Relaxed structures: Im-3m Li(100) on Fm-3m Pt(111)

5 cells of Li(100) on 9 of Pt(111), with [01-1] along [1-21]; the film is strained by +2.0% and −1.9% in the plane and +0.4% along its normal. The learned potential PET-MAD placed the film on the substrate, for up to three pairs of terminations. DFT then relaxed up to 6 Å on each side of the interface, with the rest of the substrate held and the rest of the film rigid, and the same atoms of each slab alone.

The interface (Li35Pt54), relaxed in r2SCAN+rVV10:
89
Lattice="0 4.8199 0 -12.5224 -2.4099 0 0 0 38.4" pbc="T T F"
Pt -11.129 -1.602 7.608
Pt -8.346 -1.602 7.608
Pt -12.521 0.808 7.608
Pt -9.738 0.808 7.608
Pt -6.955 0.808 7.608
Pt -4.172 0.808 7.608
Pt -1.389 0.808 7.608
Pt -5.564 3.218 7.608
Pt -2.781 3.218 7.608
Pt -9.739 -0.803 9.899
Pt -6.956 -0.803 9.899
Pt -4.173 -0.803 9.899
Pt -11.13 1.607 9.899
Pt -8.347 1.607 9.899
Pt -5.565 1.607 9.899
Pt -2.782 1.607 9.899
Pt 0.001 1.607 9.899
Pt -1.391 4.017 9.899
Pt -11.131 0 12.15
Pt -8.348 0 12.15
Pt -5.566 0 12.15
Pt -2.783 0 12.15
Pt 0 0 12.15
Pt -9.74 2.41 12.15
Pt -6.957 2.41 12.15
Pt -4.174 2.41 12.15
Pt -1.391 2.41 12.15
Pt -11.127 -1.609 14.388
Pt -12.518 0.801 14.39
Pt -9.736 0.801 14.385
Pt -6.955 0.797 14.388
Pt -4.172 0.803 14.384
Pt -1.386 0.804 14.385
Pt -8.345 3.21 14.386
Pt -5.565 3.208 14.388
Pt -2.778 3.215 14.381
Pt -9.73 -0.796 16.647
Pt -4.172 -0.8 16.638
Pt -8.337 1.611 16.65
Pt -5.563 1.598 16.65
Pt -2.772 1.619 16.637
Pt -1.375 4.024 16.645
Pt -12.508 -0.804 16.654
Pt -6.947 -0.809 16.655
Pt -11.121 1.607 16.651
Pt -2.782 -0.002 18.938
Pt -12.51 -2.395 19.002
Pt -11.126 0.01 18.994
Pt -8.336 0 18.971
Pt -5.559 0.003 19.002
Pt -9.737 2.412 18.965
Pt -6.944 2.413 19.002
Pt -4.18 2.41 18.957
Pt -1.377 2.42 18.971
Li -9.712 -0.829 20.93
Li -8.366 1.599 20.925
Li -2.771 1.585 20.877
Li -1.41 4.069 20.936
Li -12.521 -0.76 21.011
Li -6.974 -0.794 20.991
Li -11.103 1.602 20.994
Li -5.556 1.588 21.016
Li -4.129 3.958 20.957
Li -3.729 0.789 23.528
Li -1.85 2.65 23.496
Li -12.469 2.195 23.66
Li -5.673 3.649 23.698
Li -10.308 -0.553 23.761
Li -7.891 1.562 23.774
Li -7.865 -0.736 25.767
Li -10.369 1.674 25.767
Li -5.36 1.674 25.767
Li -0.351 1.674 25.767
Li -2.856 4.084 25.767
Li -10.372 -0.734 27.456
Li -5.363 -0.734 27.456
Li -7.867 1.676 27.456
Li -2.858 1.676 27.456
Li -0.354 4.086 27.456
Li -7.869 -0.73 29.137
Li -10.373 1.681 29.137
Li -5.364 1.681 29.137
Li -0.355 1.681 29.137
Li -2.86 4.09 29.137
Li -10.377 -0.728 30.991
Li -5.368 -0.728 30.991
Li -7.872 1.682 30.991
Li -2.863 1.682 30.991
Li -0.359 4.092 30.991

The strained slab of Im-3m Li(100) alone (Li35), relaxed in r2SCAN+rVV10:
35
Lattice="0 4.8199 0 -12.5224 -2.4099 0 0 0 24" pbc="T T F"
Li -10.384 -0.761 6.623
Li -5.375 -0.76 6.623
Li -7.88 1.649 6.623
Li -2.871 1.649 6.623
Li -0.366 4.059 6.623
Li -7.879 -0.761 8.48
Li -10.383 1.648 8.48
Li -5.374 1.648 8.48
Li -0.365 1.648 8.48
Li -2.87 4.058 8.48
Li -10.382 -0.763 10.226
Li -5.373 -0.763 10.226
Li -7.877 1.647 10.226
Li -2.868 1.647 10.226
Li -0.364 4.057 10.226
Li -7.876 -0.764 12.001
Li -10.381 1.646 12.001
Li -5.372 1.646 12.001
Li -0.363 1.646 12.001
Li -2.867 4.056 12.001
Li -10.383 -0.762 13.691
Li -5.374 -0.762 13.691
Li -7.878 1.648 13.691
Li -2.87 1.648 13.691
Li -0.365 4.058 13.691
Li -7.88 -0.757 15.371
Li -10.384 1.652 15.371
Li -5.375 1.653 15.371
Li -0.366 1.652 15.371
Li -2.871 4.062 15.371
Li -10.388 -0.756 17.226
Li -5.379 -0.756 17.226
Li -7.884 1.654 17.226
Li -2.875 1.654 17.226
Li -0.37 4.064 17.226
